Crystal record: Sc2TlInSe4 (P2/m)

This crystal was derived from ScInSe2 (R-3m; itself a constructed crystal) by replacing 50% of the In by Tl in an ordered pattern.

Method
Our DFT code relaxed the cell in r2SCAN, with our DFT code's soft PAW datasets, plane waves to 500 eV, Gaussian smearing of 0.1 eV. That geometry also served for the hybrid HSE06 (our DFT code). A copy was also relaxed with PBEsol (VASP) and the machine-learned potential PET-MAD-S 1.6.

Computing times, on virtual CPUs of a shared AMD EPYC server
Method | k-points | One run
r2SCAN (our DFT code) | 6×10×5 | 2.6 min on 1 CPU
r2SCAN (VASP) | 6×10×5 | not given
PBEsol (VASP) | 6×10×5 | not given
revTPSS (VASP) | 6×10×5 | not given
r2SCANh (VASP) | 3×5×3 | not given
HSE06 (our DFT code) | 6×10×5 | 2.2 min on 8 CPUs
PET-MAD-S 1.6 | n/a | under 1 s on 1 CPU
One run is the wall time to compute the 8-atom cell from scratch, at fixed geometry with those k-points, plus any analysis of its bands, orbitals and charges, which differs between methods.

Spin-orbit coupling is left out of the properties listed below, though the crystal holds Tl.

Structure
The crystal is monoclinic (P2/m). Its primitive cell in fractional coordinates:
a, b, c = 6.829, 3.942, 8.011 Å; α, β, γ = 90°, 106.49°, 90°
Sc 0 0 0
Sc 0.5 0.5 0
Se 0.2693 0 0.8042
Se 0.7666 0.5 0.8032
Se 0.7307 0 0.1958
Se 0.2334 0.5 0.1968
Tl 0 0.5 0.5
In 0.5 0 0.5

Sc has 6 Se at 2.72 to 2.74 Å; Tl has 6 Se at 3.26 to 3.27 Å; In has 6 Se at 3.25 to 3.26 Å.

Stability
At 0 K, PET-MAD-S 1.6 finds a vibration that is very soft or unstable.

Properties
Band gap (eV): r2SCAN gives 0.59, HSE06 gives 0.74, PBEsol gives 0.03
Formation energy (eV/atom): r2SCAN gives −1.417, PBEsol gives −1.210, PET-MAD-S 1.6 gives −1.427
Volume per atom (Å³): r2SCAN gives 25.85, PBEsol gives 24.66, PET-MAD-S 1.6 gives 25.88
Bulk modulus (GPa): PET-MAD-S 1.6 gives 44
Harmonic-mean hole mass (m_e): r2SCAN gives 0.23, HSE06 gives 0.21

In r2SCAN the gap is nearly direct; the valence edge is mainly Se p; the conduction edge is mainly Sc d. The hybrid r2SCANh in the program VASP disagrees on the band gap, giving 1.01 eV.